Relaxed structures from a DFT study of interstitial N at the Σ9 (114)[1-10] symmetric tilt grain boundary in bcc Mo; one N atom per 0.21 nm² of boundary, pulled along its normal at 0 K with the lateral lattice held, 36-site bicrystal 4.5 Å across at its narrowest with boundaries 14 Å apart

They can include metastable forms, forms that only their symmetry keeps from distorting, and reference structures, such as a clean host or a free molecule. Many lattices were held, and may come from another functional. Learned potentials proposed many of the starting structures, and made any amorphous part.

A periodic cell (36 Mo and 2 N atoms), relaxed in r2SCAN with the lattice held, which leaves a compressive stress of 3.6 GPa along z:
38
Lattice="4.4621 0 0 -2.2311 4.7328 0 0 0 27.332" pbc="T T T"
Mo 1.149 1.104 0.133
N 3.208 1.267 0.112
Mo 1.096 3.822 0.104
Mo -1.13 3.112 1.449
Mo 3.344 0.547 2.206
Mo 1.107 2.607 2.889
Mo 1.11 0.019 3.601
Mo 3.343 2.103 4.369
Mo 1.11 4.207 5.094
Mo 1.112 1.576 5.839
Mo -1.121 3.688 6.55
Mo 3.343 1.049 7.331
Mo 1.111 3.161 8.042
Mo 1.113 0.53 8.787
Mo -1.12 2.635 9.512
Mo 1.112 4.717 10.279
Mo 1.116 2.13 10.991
Mo -1.121 4.188 11.674
Mo 3.353 1.627 12.431
Mo 1.127 0.913 13.773
N -0.984 3.468 13.774
Mo 1.073 3.63 13.779
Mo 3.353 1.624 15.116
Mo -1.121 4.186 15.872
Mo 1.116 2.127 16.555
Mo 1.112 4.715 17.267
Mo -1.12 2.632 18.035
Mo 1.113 0.527 18.76
Mo 1.111 3.158 19.505
Mo 3.343 1.046 20.216
Mo -1.121 3.685 20.997
Mo 1.112 1.572 21.707
Mo 1.11 4.204 22.453
Mo 3.342 2.098 23.177
Mo 1.11 0.017 23.945
Mo 1.106 2.604 24.657
Mo 3.344 0.547 25.34
Mo -1.13 3.106 26.097

A periodic cell (36 Mo and 2 N atoms), relaxed in r2SCAN with the lattice held, which leaves a tensile stress of 8.6 GPa along z:
38
Lattice="4.4621 0 0 -2.2311 4.7328 0 0 0 28.152" pbc="T T T"
Mo 1.162 1.103 0.128
N 3.215 1.252 0.114
Mo 1.099 3.814 0.108
Mo -1.129 3.075 1.49
Mo 3.343 0.516 2.274
Mo 1.108 2.587 2.992
Mo -1.119 4.73 3.724
Mo 3.344 2.083 4.505
Mo 1.112 4.194 5.249
Mo 1.114 1.565 6.019
Mo -1.118 3.683 6.746
Mo 3.346 1.05 7.551
Mo 1.113 3.168 8.277
Mo 1.116 0.539 9.048
Mo -1.116 2.65 9.791
Mo 3.346 0.002 10.571
Mo 1.119 2.145 11.304
Mo -1.116 4.215 12.022
Mo 3.354 1.659 12.807
Mo 1.125 0.914 14.184
N -0.991 3.475 14.191
Mo 1.062 3.624 14.208
Mo 3.353 1.653 15.567
Mo -1.119 4.212 16.351
Mo 1.116 2.141 17.069
Mo 1.113 4.731 17.801
Mo -1.119 2.644 18.582
Mo 1.113 0.534 19.325
Mo 1.111 3.163 20.096
Mo 3.343 1.045 20.822
Mo -1.121 3.678 21.627
Mo 1.111 1.56 22.354
Mo 1.109 4.19 23.124
Mo 3.341 2.078 23.867
Mo -1.122 4.727 24.648
Mo 1.105 2.584 25.38
Mo 3.34 0.514 26.098
Mo -1.13 3.07 26.883

A periodic cell (36 Mo and 2 N atoms), relaxed in r2SCAN with the lattice held, which leaves a tensile stress of 18.1 GPa along z:
38
Lattice="4.4621 0 0 -2.2311 4.7328 0 0 0 28.9719" pbc="T T T"
Mo 1.18 1.116 0.136
N 3.229 1.249 0.119
Mo 1.105 3.815 0.109
Mo -1.122 3.038 1.529
Mo 3.347 0.486 2.349
Mo 1.114 2.567 3.095
Mo -1.115 4.712 3.852
Mo 3.347 2.071 4.644
Mo 1.115 4.188 5.406
Mo 1.117 1.563 6.2
Mo -1.115 3.687 6.942
Mo 3.348 1.058 7.767
Mo 1.117 3.183 8.508
Mo 1.119 0.557 9.303
Mo -1.114 2.675 10.065
Mo 3.348 0.032 10.855
Mo 1.12 2.177 11.612
Mo -1.114 4.257 12.359
Mo 3.354 1.708 13.18
Mo 1.124 0.925 14.595
N -0.999 3.49 14.603
Mo 1.049 3.622 14.616
Mo 3.352 1.702 16.015
Mo -1.117 4.254 16.835
Mo 1.116 2.172 17.581
Mo 3.344 0.027 18.338
Mo -1.118 2.669 19.13
Mo 1.114 0.551 19.891
Mo 1.113 3.177 20.687
Mo 3.344 1.053 21.427
Mo -1.119 3.681 22.253
Mo 1.112 1.557 22.994
Mo 1.11 4.182 23.789
Mo 3.342 2.064 24.55
Mo -1.119 4.708 25.341
Mo 1.109 2.562 26.099
Mo 3.342 0.483 26.845
Mo -1.125 3.031 27.666

A periodic cell (36 Mo and 2 N atoms), relaxed in r2SCAN with the lattice held, which leaves a tensile stress of 25.2 GPa along z:
38
Lattice="4.4621 0 0 -2.2311 4.7328 0 0 0 29.7919" pbc="T T T"
Mo 1.194 1.118 0.116
N 3.246 1.23 0.117
Mo 1.107 3.799 0.112
Mo -1.117 2.977 1.566
Mo 3.348 0.436 2.432
Mo 1.117 2.529 3.201
Mo -1.112 4.681 3.985
Mo 3.349 2.045 4.789
Mo 1.116 4.173 5.569
Mo 1.117 1.554 6.384
Mo -1.115 3.685 7.141
Mo 3.348 1.06 7.981
Mo 1.116 3.19 8.738
Mo 1.118 0.571 9.553
Mo -1.115 2.699 10.333
Mo 3.345 0.062 11.136
Mo 1.117 2.214 11.921
Mo -1.114 4.307 12.689
Mo 3.351 1.765 13.555
Mo 1.125 0.943 15.008
N -1.012 3.512 15.01
Mo 1.038 3.623 15.01
Mo 3.349 1.764 16.462
Mo -1.116 4.304 17.326
Mo 1.115 2.212 18.098
Mo 3.344 0.06 18.88
Mo -1.117 2.696 19.684
Mo 1.116 0.568 20.463
Mo 1.115 3.187 21.28
Mo 3.346 1.057 22.036
Mo -1.116 3.681 22.877
Mo 1.115 1.551 23.633
Mo 1.114 4.171 24.449
Mo 3.347 2.042 25.229
Mo -1.114 4.679 26.032
Mo 1.115 2.528 26.817
Mo 3.346 0.435 27.586
Mo -1.118 2.977 28.45

A periodic cell (36 Mo and 2 N atoms), relaxed in r2SCAN with the lattice held, which leaves a tensile stress of 30.6 GPa along z:
38
Lattice="4.4621 0 0 -2.2311 4.7328 0 0 0 30.6119" pbc="T T T"
Mo 1.198 1.116 0.119
N 3.264 1.21 0.115
Mo 1.106 3.781 0.116
Mo -1.115 2.918 1.603
Mo 3.35 0.382 2.528
Mo 1.12 2.492 3.311
Mo -1.109 4.649 4.12
Mo 3.35 2.018 4.939
Mo 1.117 4.156 5.737
Mo 1.119 1.543 6.568
Mo -1.113 3.679 7.341
Mo 3.349 1.058 8.194
Mo 1.117 3.195 8.967
Mo 1.119 0.581 9.798
Mo -1.114 2.718 10.597
Mo 3.345 0.087 11.413
Mo 1.117 2.247 12.224
Mo -1.114 4.357 13.009
Mo 3.352 1.822 13.936
Mo 1.133 0.958 15.424
N -1.025 3.529 15.398
Mo 1.042 3.622 15.404
Mo 3.356 1.823 16.907
Mo -1.108 4.357 17.836
Mo 1.121 2.248 18.617
Mo 3.35 0.09 19.427
Mo -1.11 2.722 20.246
Mo 1.123 0.583 21.045
Mo 1.121 3.195 21.876
Mo 3.352 1.059 22.648
Mo -1.109 3.68 23.502
Mo 1.122 1.543 24.275
Mo 1.12 4.156 25.106
Mo 3.353 2.018 25.904
Mo -1.107 4.649 26.722
Mo 1.121 2.491 27.532
Mo 3.351 0.38 28.315
Mo -1.114 2.915 29.244

A periodic cell (36 Mo and 2 N atoms), relaxed in r2SCAN with the lattice held, which leaves a tensile stress of 31.6 GPa along z:
38
Lattice="4.4621 0 0 -2.2311 4.7328 0 0 0 30.8168" pbc="T T T"
Mo 1.196 1.119 0.133
N 3.271 1.207 0.143
Mo 1.104 3.778 0.105
Mo -1.111 2.903 1.602
Mo 3.354 0.369 2.548
Mo 1.123 2.485 3.334
Mo -1.105 4.644 4.151
Mo 3.354 2.015 4.97
Mo 1.121 4.153 5.775
Mo 1.122 1.541 6.607
Mo -1.109 3.679 7.386
Mo 3.352 1.058 8.24
Mo 1.12 3.195 9.019
Mo 1.121 0.584 9.852
Mo -1.112 2.723 10.655
Mo 3.347 0.093 11.475
Mo 1.119 2.252 12.293
Mo -1.112 4.368 13.078
Mo 3.352 1.833 14.024
Mo 1.136 0.957 15.52
N -1.031 3.529 15.494
Mo 1.044 3.616 15.5
Mo 3.354 1.836 17.008
Mo -1.11 4.37 17.961
Mo 1.12 2.253 18.74
Mo 3.347 0.095 19.558
Mo -1.112 2.725 20.38
Mo 1.12 0.584 21.184
Mo 1.119 3.195 22.016
Mo 3.35 1.057 22.794
Mo -1.111 3.677 23.65
Mo 1.12 1.539 24.427
Mo 1.118 4.15 25.26
Mo 3.351 2.009 26.064
Mo -1.109 4.639 26.886
Mo 1.119 2.481 27.704
Mo 3.349 0.365 28.481
Mo -1.115 2.899 29.435

A periodic cell (36 Mo and 2 N atoms), relaxed in PBEsol with the lattice held, which leaves a compressive stress of 3.7 GPa along z:
38
Lattice="4.4291 0 0 -2.2146 4.6978 0 0 0 27.1301" pbc="T T T"
Mo 1.133 1.083 0.103
N 3.232 1.264 0.1
Mo 1.099 3.794 0.099
Mo -1.113 3.089 1.433
Mo 3.324 0.544 2.182
Mo 1.106 2.58 2.855
Mo 1.108 0.011 3.576
Mo 3.323 2.083 4.329
Mo 1.107 4.172 5.049
Mo 1.108 1.559 5.789
Mo -1.108 3.655 6.497
Mo 3.323 1.038 7.267
Mo 1.107 3.134 7.975
Mo 1.108 0.521 8.715
Mo -1.108 2.611 9.435
Mo 1.107 4.682 10.188
Mo 1.109 2.114 10.909
Mo -1.11 4.149 11.582
Mo 3.327 1.604 12.331
Mo 1.116 0.899 13.664
N -1.012 3.429 13.665
Mo 1.079 3.609 13.668
Mo 3.327 1.603 14.998
Mo -1.11 4.149 15.747
Mo 1.109 2.113 16.42
Mo 1.106 4.682 17.141
Mo -1.109 2.61 17.894
Mo 1.107 0.52 18.614
Mo 1.106 3.133 19.354
Mo 3.322 1.038 20.062
Mo -1.108 3.654 20.832
Mo 1.108 1.558 21.54
Mo 1.107 4.171 22.28
Mo 3.322 2.082 23
Mo 1.108 0.01 23.753
Mo 1.105 2.579 24.474
Mo 3.324 0.543 25.147
Mo -1.113 3.089 25.896

A periodic cell (36 Mo and 2 N atoms), relaxed in PBEsol with the lattice held, which leaves a tensile stress of 8.7 GPa along z:
38
Lattice="4.4291 0 0 -2.2146 4.6978 0 0 0 27.944" pbc="T T T"
Mo 1.132 1.088 0.117
N 3.227 1.257 0.106
Mo 1.091 3.796 0.101
Mo -1.122 3.062 1.471
Mo 3.314 0.518 2.249
Mo 1.097 2.566 2.957
Mo -1.115 4.692 3.7
Mo 3.314 2.069 4.463
Mo 1.099 4.164 5.203
Mo 1.101 1.554 5.968
Mo -1.114 3.655 6.692
Mo 3.316 1.043 7.484
Mo 1.1 3.144 8.209
Mo 1.102 0.534 8.974
Mo -1.113 2.629 9.713
Mo 3.316 0.006 10.477
Mo 1.105 2.131 11.219
Mo -1.113 4.179 11.928
Mo 3.322 1.637 12.706
Mo 1.108 0.901 14.074
N -1.026 3.439 14.075
Mo 1.066 3.607 14.079
Mo 3.321 1.635 15.443
Mo -1.115 4.178 16.22
Mo 1.103 2.13 16.929
Mo 3.314 0.005 17.671
Mo -1.115 2.628 18.435
Mo 1.1 0.532 19.175
Mo 1.099 3.142 19.941
Mo 3.314 1.041 20.664
Mo -1.116 3.653 21.456
Mo 1.099 1.553 22.18
Mo 1.098 4.163 22.946
Mo 3.313 2.067 23.686
Mo -1.116 4.69 24.449
Mo 1.095 2.565 25.192
Mo 3.313 0.518 25.9
Mo -1.122 3.06 26.678

A periodic cell (36 Mo and 2 N atoms), relaxed in PBEsol with the lattice held, which leaves a tensile stress of 18.4 GPa along z:
38
Lattice="4.4291 0 0 -2.2146 4.6978 0 0 0 28.7579" pbc="T T T"
Mo 1.141 1.091 0.125
N 3.233 1.248 0.114
Mo 1.092 3.793 0.106
Mo -1.121 3.019 1.511
Mo 3.313 0.479 2.326
Mo 1.097 2.537 3.064
Mo -1.115 4.664 3.831
Mo 3.314 2.046 4.604
Mo 1.099 4.148 5.363
Mo 1.101 1.542 6.152
Mo -1.114 3.648 6.892
Mo 3.316 1.04 7.702
Mo 1.101 3.146 8.442
Mo 1.103 0.54 9.232
Mo -1.112 2.642 9.99
Mo 3.316 0.024 10.763
Mo 1.104 2.15 11.531
Mo -1.112 4.208 12.269
Mo 3.322 1.67 13.083
Mo 1.109 0.895 14.488
N -1.031 3.44 14.482
Mo 1.059 3.597 14.473
Mo 3.322 1.671 15.89
Mo -1.111 4.207 16.704
Mo 1.105 2.15 17.443
Mo 3.317 0.024 18.21
Mo -1.112 2.642 18.983
Mo 1.103 0.54 19.741
Mo 1.1 3.146 20.532
Mo 3.315 1.04 21.271
Mo -1.115 3.647 22.082
Mo 1.1 1.54 22.821
Mo 1.098 4.147 23.611
Mo 3.312 2.044 24.37
Mo -1.116 4.663 25.143
Mo 1.095 2.537 25.91
Mo 3.312 0.48 26.649
Mo -1.121 3.017 27.463

A periodic cell (36 Mo and 2 N atoms), relaxed in PBEsol with the lattice held, which leaves a tensile stress of 25.6 GPa along z:
38
Lattice="4.4291 0 0 -2.2146 4.6978 0 0 0 29.5718" pbc="T T T"
Mo 1.145 1.09 0.117
N 3.243 1.234 0.114
Mo 1.091 3.785 0.106
Mo -1.12 2.965 1.544
Mo 3.312 0.432 2.406
Mo 1.097 2.505 3.169
Mo -1.115 4.636 3.961
Mo 3.313 2.023 4.746
Mo 1.098 4.133 5.521
Mo 1.099 1.533 6.332
Mo -1.115 3.645 7.087
Mo 3.314 1.041 7.913
Mo 1.1 3.153 8.667
Mo 1.101 0.551 9.479
Mo -1.114 2.662 10.254
Mo 3.314 0.048 11.039
Mo 1.102 2.179 11.832
Mo -1.115 4.25 12.593
Mo 3.318 1.718 13.458
Mo 1.105 0.893 14.893
N -1.046 3.445 14.895
Mo 1.052 3.588 14.896
Mo 3.317 1.715 16.329
Mo -1.116 4.247 17.192
Mo 1.1 2.174 17.954
Mo 3.312 0.043 18.747
Mo -1.115 2.657 19.532
Mo 1.1 0.547 20.307
Mo 1.098 3.147 21.118
Mo 3.313 1.035 21.873
Mo -1.117 3.639 22.699
Mo 1.098 1.527 23.454
Mo 1.096 4.128 24.264
Mo 3.312 2.017 25.04
Mo -1.116 4.631 25.825
Mo 1.096 2.5 26.618
Mo 3.311 0.428 27.379
Mo -1.121 2.96 28.244

A periodic cell (36 Mo and 2 N atoms), relaxed in PBEsol with the lattice held, which leaves a tensile stress of 23.6 GPa along z:
38
Lattice="4.4291 0 0 -2.2146 4.6978 0 0 0 30.3857" pbc="T T T"
Mo 1.101 4.387 0.101
Mo 3.317 2.341 1.63
Mo 1.102 4.56 2.699
Mo 1.102 1.951 3.3
Mo -1.112 4.067 4.161
Mo 3.317 1.46 4.929
Mo 1.102 3.548 5.745
Mo 1.103 0.963 6.49
Mo -1.112 3.061 7.273
Mo 3.316 0.459 8.091
Mo 1.102 2.56 8.844
Mo -1.113 4.669 9.626
Mo 3.317 2.082 10.417
Mo 1.102 4.147 11.229
Mo 1.102 1.571 12.006
Mo -1.113 3.667 12.756
Mo 3.315 1.108 13.492
Mo 1.102 0.874 15.006
N -1.113 3.879 16.055
Mo 1.103 4.023 16.191
Mo 3.316 2.014 16.883
Mo 1.1 0.027 17.944
Mo 1.1 2.598 18.584
Mo 3.315 0.505 19.421
Mo -1.114 3.075 20.167
Mo 1.1 0.999 20.984
Mo 1.1 3.583 21.74
Mo 3.315 1.49 22.557
Mo -1.114 4.08 23.312
Mo 1.101 1.986 24.114
Mo 1.101 4.571 24.87
Mo -1.114 2.478 25.702
Mo 1.1 0.34 26.449
Mo 1.1 2.937 27.272
Mo 3.314 0.812 27.945
Mo -1.116 3.541 29.066
Mo 1.1 1.585 29.623
N 3.315 1.661 29.964

A periodic cell (36 Mo and 2 N atoms), relaxed in PBEsol with the lattice held, which leaves a tensile stress of 20.7 GPa along z:
38
Lattice="4.4291 0 0 -2.2146 4.6978 0 0 0 31.1996" pbc="T T T"
Mo 1.101 4.479 0.057
Mo 3.318 2.298 1.663
Mo 1.104 4.414 2.643
Mo 1.106 1.787 3.243
Mo -1.11 3.889 4.078
Mo 3.319 1.268 4.852
Mo 1.104 3.344 5.647
Mo 1.104 0.744 6.399
Mo -1.111 2.831 7.16
Mo 3.317 0.209 7.974
Mo 1.103 2.297 8.71
Mo -1.112 4.382 9.498
Mo 3.317 1.781 10.27
Mo 1.103 3.841 11.08
Mo 1.102 1.23 11.833
Mo -1.113 3.316 12.611
Mo 3.316 0.625 13.349
Mo -1.113 4.657 14.704
N -1.114 4.166 16.831
Mo 1.101 4.526 17.243
Mo -1.113 2.413 17.997
Mo 1.103 0.315 18.82
Mo 1.102 2.861 19.493
Mo 3.316 0.781 20.342
Mo -1.112 3.353 21.084
Mo 1.102 1.245 21.9
Mo 1.102 3.82 22.626
Mo 3.317 1.724 23.456
Mo -1.112 4.305 24.204
Mo 1.102 2.202 24.993
Mo 3.316 0.079 25.744
Mo -1.113 2.677 26.575
Mo 1.101 0.531 27.312
Mo 1.1 3.107 28.128
Mo 3.315 0.973 28.786
Mo -1.115 3.656 29.869
Mo 1.1 1.687 30.483
N 3.315 1.774 30.794

A periodic cell (36 Mo and 2 N atoms), relaxed in PBEsol with the lattice held, which leaves a tensile stress of 28.5 GPa along z:
38
Lattice="4.4291 0 0 -2.2146 4.6978 0 0 0 29.9787" pbc="T T T"
Mo 1.143 1.09 0.119
N 3.246 1.228 0.118
Mo 1.088 3.784 0.106
Mo -1.122 2.939 1.559
Mo 3.31 0.408 2.452
Mo 1.095 2.49 3.224
Mo -1.118 4.624 4.028
Mo 3.31 2.013 4.821
Mo 1.095 4.128 5.605
Mo 1.096 1.53 6.424
Mo -1.118 3.645 7.187
Mo 3.311 1.043 8.02
Mo 1.096 3.157 8.782
Mo 1.097 0.559 9.602
Mo -1.118 2.674 10.386
Mo 3.309 0.063 11.179
Mo 1.097 2.195 11.984
Mo -1.119 4.278 12.751
Mo 3.313 1.747 13.65
Mo 1.101 0.896 15.095
N -1.055 3.452 15.11
Mo 1.047 3.591 15.111
Mo 3.313 1.74 16.549
Mo -1.119 4.271 17.44
Mo 1.096 2.19 18.212
Mo 3.309 0.056 19.017
Mo -1.119 2.666 19.809
Mo 1.096 0.552 20.593
Mo 1.095 3.15 21.413
Mo 3.309 1.035 22.176
Mo -1.12 3.637 23.008
Mo 1.094 1.523 23.771
Mo 1.093 4.121 24.59
Mo 3.308 2.006 25.374
Mo -1.119 4.618 26.167
Mo 1.093 2.485 26.972
Mo 3.308 0.403 27.74
Mo -1.123 2.933 28.638

A periodic cell (36 Mo and 2 N atoms), relaxed in PBEsol with the lattice held, which leaves a tensile stress of 29.8 GPa along z:
38
Lattice="4.4291 0 0 -2.2146 4.6978 0 0 0 30.1822" pbc="T T T"
Mo 1.141 1.087 0.126
N 3.25 1.223 0.129
Mo 1.089 3.78 0.105
Mo -1.121 2.924 1.567
Mo 3.311 0.393 2.476
Mo 1.096 2.48 3.252
Mo -1.117 4.615 4.062
Mo 3.311 2.006 4.857
Mo 1.095 4.121 5.645
Mo 1.097 1.525 6.468
Mo -1.118 3.64 7.236
Mo 3.311 1.039 8.071
Mo 1.097 3.155 8.837
Mo 1.098 0.559 9.66
Mo -1.118 2.675 10.449
Mo 3.31 0.065 11.245
Mo 1.097 2.197 12.057
Mo -1.119 4.285 12.825
Mo 3.313 1.754 13.744
Mo 1.101 0.889 15.196
N -1.062 3.446 15.218
Mo 1.049 3.582 15.215
Mo 3.312 1.745 16.657
Mo -1.121 4.276 17.567
Mo 1.095 2.189 18.342
Mo 3.307 0.054 19.152
Mo -1.12 2.663 19.948
Mo 1.095 0.548 20.737
Mo 1.094 3.144 21.559
Mo 3.308 1.028 22.327
Mo -1.12 3.629 23.162
Mo 1.094 1.514 23.929
Mo 1.093 4.11 24.752
Mo 3.308 1.993 25.54
Mo -1.119 4.604 26.337
Mo 1.093 2.471 27.149
Mo 3.309 0.383 27.916
Mo -1.123 2.914 28.836

A periodic cell (36 Mo and 2 N atoms), relaxed in RPBE with the lattice held, which leaves a compressive stress of 3.5 GPa along z:
38
Lattice="4.4933 0 0 -2.2466 4.7659 0 0 0 27.5231" pbc="T T T"
Mo 1.166 1.109 0.117
N 3.23 1.269 0.107
Mo 1.107 3.844 0.103
Mo -1.135 3.13 1.458
Mo 3.37 0.547 2.218
Mo 1.118 2.616 2.906
Mo 1.121 0.011 3.628
Mo 3.369 2.11 4.398
Mo 1.121 4.229 5.125
Mo 1.122 1.579 5.878
Mo -1.126 3.706 6.592
Mo 3.369 1.05 7.377
Mo 1.121 3.177 8.091
Mo 1.123 0.527 8.845
Mo -1.125 2.646 9.572
Mo 1.122 4.744 10.341
Mo 1.126 2.139 11.063
Mo -1.128 4.206 11.752
Mo 3.377 1.626 12.512
Mo 1.136 0.909 13.865
N -0.988 3.484 13.867
Mo 1.077 3.643 13.874
Mo 3.377 1.624 15.219
Mo -1.128 4.206 15.979
Mo 1.125 2.138 16.668
Mo 1.121 4.743 17.389
Mo -1.126 2.644 18.16
Mo 1.122 0.525 18.886
Mo 1.12 3.175 19.64
Mo 3.368 1.048 20.354
Mo -1.127 3.704 21.14
Mo 1.122 1.577 21.853
Mo 1.12 4.227 22.607
Mo 3.368 2.108 23.334
Mo 1.121 0.01 24.104
Mo 1.117 2.615 24.825
Mo 3.37 0.548 25.514
Mo -1.134 3.127 26.273

A periodic cell (36 Mo and 2 N atoms), relaxed in RPBE with the lattice held, which leaves a tensile stress of 7.6 GPa along z:
38
Lattice="4.4933 0 0 -2.2466 4.7659 0 0 0 28.3488" pbc="T T T"
Mo 1.175 1.117 0.105
N 3.235 1.264 0.107
Mo 1.105 3.845 0.108
Mo -1.137 3.099 1.5
Mo 3.365 0.521 2.288
Mo 1.114 2.6 3.012
Mo -1.129 4.758 3.754
Mo 3.365 2.093 4.536
Mo 1.118 4.218 5.282
Mo 1.12 1.57 6.061
Mo -1.128 3.702 6.791
Mo 3.367 1.051 7.599
Mo 1.119 3.184 8.329
Mo 1.121 0.536 9.109
Mo -1.126 2.661 9.854
Mo 1.12 4.762 10.636
Mo 1.124 2.154 11.378
Mo -1.126 4.233 12.102
Mo 3.375 1.655 12.891
Mo 1.132 0.909 14.281
N -0.998 3.49 14.283
Mo 1.063 3.639 14.286
Mo 3.374 1.653 15.673
Mo -1.128 4.232 16.461
Mo 1.123 2.153 17.185
Mo 1.119 4.761 17.928
Mo -1.128 2.66 18.709
Mo 1.12 0.535 19.455
Mo 1.118 3.183 20.235
Mo 3.366 1.051 20.965
Mo -1.129 3.702 21.773
Mo 1.119 1.57 22.503
Mo 1.117 4.218 23.282
Mo 3.364 2.094 24.029
Mo -1.129 4.758 24.81
Mo 1.114 2.6 25.553
Mo 3.364 0.52 26.277
Mo -1.138 3.098 27.066

A periodic cell (36 Mo and 2 N atoms), relaxed in RPBE with the lattice held, which leaves a tensile stress of 16.2 GPa along z:
38
Lattice="4.4933 0 0 -2.2466 4.7659 0 0 0 29.1745" pbc="T T T"
Mo 1.191 1.122 0.089
N 3.249 1.257 0.1
Mo 1.111 3.844 0.11
Mo -1.133 3.056 1.537
Mo 3.366 0.485 2.362
Mo 1.117 2.574 3.117
Mo -1.126 4.734 3.883
Mo 3.367 2.073 4.675
Mo 1.119 4.205 5.439
Mo 1.122 1.56 6.243
Mo -1.125 3.699 6.988
Mo 3.369 1.053 7.816
Mo 1.122 3.191 8.561
Mo 1.125 0.546 9.365
Mo -1.123 2.678 10.129
Mo 3.37 0.017 10.921
Mo 1.127 2.177 11.687
Mo -1.122 4.266 12.441
Mo 3.377 1.695 13.268
Mo 1.134 0.907 14.694
N -1.003 3.493 14.702
Mo 1.054 3.627 14.712
Mo 3.378 1.693 16.123
Mo -1.122 4.266 16.951
Mo 1.126 2.176 17.704
Mo 3.37 0.016 18.471
Mo -1.122 2.676 19.262
Mo 1.126 0.544 20.027
Mo 1.124 3.189 20.83
Mo 3.371 1.051 21.576
Mo -1.124 3.698 22.403
Mo 1.123 1.56 23.149
Mo 1.122 4.204 23.952
Mo 3.37 2.074 24.717
Mo -1.124 4.733 25.508
Mo 1.12 2.573 26.276
Mo 3.369 0.483 27.028
Mo -1.132 3.056 27.857

A periodic cell (36 Mo and 2 N atoms), relaxed in RPBE with the lattice held, which leaves a tensile stress of 22.6 GPa along z:
38
Lattice="4.4933 0 0 -2.2466 4.7659 0 0 0 30.0002" pbc="T T T"
Mo 1.198 1.129 0.103
N 3.262 1.249 0.107
Mo 1.11 3.841 0.113
Mo -1.132 3.005 1.572
Mo 3.366 0.441 2.452
Mo 1.118 2.544 3.228
Mo -1.125 4.709 4.019
Mo 3.366 2.054 4.823
Mo 1.118 4.194 5.605
Mo 1.12 1.555 6.43
Mo -1.127 3.699 7.19
Mo 3.367 1.055 8.034
Mo 1.12 3.2 8.794
Mo 1.121 0.56 9.618
Mo -1.127 2.701 10.4
Mo 3.365 0.045 11.205
Mo 1.121 2.21 11.997
Mo -1.125 4.313 12.772
Mo 3.373 1.748 13.65
Mo 1.132 0.914 15.111
N -1.02 3.505 15.117
Mo 1.042 3.625 15.118
Mo 3.373 1.749 16.573
Mo -1.125 4.314 17.451
Mo 1.122 2.211 18.227
Mo 3.366 0.046 19.02
Mo -1.125 2.701 19.823
Mo 1.123 0.561 20.606
Mo 1.122 3.2 21.43
Mo 3.369 1.056 22.19
Mo -1.125 3.7 23.034
Mo 1.122 1.556 23.794
Mo 1.12 4.195 24.619
Mo 3.369 2.055 25.401
Mo -1.123 4.71 26.205
Mo 1.121 2.544 26.997
Mo 3.368 0.442 27.774
Mo -1.131 3.008 28.649

A periodic cell (36 Mo and 2 N atoms), relaxed in RPBE with the lattice held, which leaves a tensile stress of 18.8 GPa along z:
38
Lattice="4.4933 0 0 -2.2466 4.7659 0 0 0 30.8259" pbc="T T T"
N 3.364 0.731 0.818
Mo 1.118 0.512 0.983
Mo -1.13 2.592 1.709
Mo 1.119 4.627 2.727
Mo 1.12 2.028 3.374
Mo -1.126 4.146 4.213
Mo 3.367 1.525 4.972
Mo 1.121 3.633 5.784
Mo 1.121 1.004 6.55
Mo -1.126 3.134 7.355
Mo 3.367 0.493 8.163
Mo 1.12 2.625 8.92
Mo -1.126 4.759 9.711
Mo 3.367 2.134 10.507
Mo 1.121 4.227 11.324
Mo 1.121 1.613 12.087
Mo -1.124 3.736 12.87
Mo 3.368 1.13 13.589
Mo 1.121 0.911 15.085
N -1.126 4.033 16.238
Mo 1.121 4.265 16.409
Mo 3.368 2.176 17.141
Mo 1.12 0.139 18.148
Mo 1.119 2.736 18.8
Mo 3.365 0.618 19.639
Mo -1.128 3.239 20.397
Mo 1.118 1.13 21.21
Mo 1.117 3.759 21.975
Mo 3.364 1.628 22.781
Mo -1.129 4.269 23.589
Mo 1.118 2.136 24.346
Mo 3.364 0 25.137
Mo -1.13 2.625 25.933
Mo 1.117 0.531 26.749
Mo 1.116 3.144 27.515
Mo 3.361 1.021 28.293
Mo -1.131 3.623 29.015
Mo 1.117 3.837 30.513

A periodic cell (36 Mo and 2 N atoms), relaxed in RPBE with the lattice held, which leaves a tensile stress of 25.1 GPa along z:
38
Lattice="4.4933 0 0 -2.2466 4.7659 0 0 0 30.413" pbc="T T T"
Mo 1.201 1.135 0.115
N 3.27 1.249 0.117
Mo 1.11 3.843 0.11
Mo -1.131 2.984 1.586
Mo 3.368 0.421 2.499
Mo 1.122 2.533 3.282
Mo -1.122 4.702 4.086
Mo 3.368 2.049 4.897
Mo 1.12 4.193 5.689
Mo 1.122 1.556 6.521
Mo -1.126 3.703 7.289
Mo 3.368 1.061 8.139
Mo 1.121 3.207 8.908
Mo 1.122 0.57 9.74
Mo -1.126 2.715 10.531
Mo 3.365 0.062 11.342
Mo 1.121 2.23 12.147
Mo -1.126 4.343 12.929
Mo 3.372 1.78 13.843
Mo 1.131 0.918 15.317
N -1.029 3.512 15.321
Mo 1.04 3.627 15.322
Mo 3.371 1.777 16.795
Mo -1.127 4.339 17.705
Mo 1.119 2.228 18.488
Mo 3.364 0.059 19.291
Mo -1.128 2.713 20.104
Mo 1.121 0.568 20.895
Mo 1.119 3.205 21.727
Mo 3.366 1.059 22.495
Mo -1.127 3.701 23.345
Mo 1.12 1.555 24.113
Mo 1.119 4.191 24.947
Mo 3.367 2.046 25.737
Mo -1.124 4.7 26.549
Mo 1.12 2.532 27.353
Mo 3.366 0.421 28.135
Mo -1.132 2.983 29.047
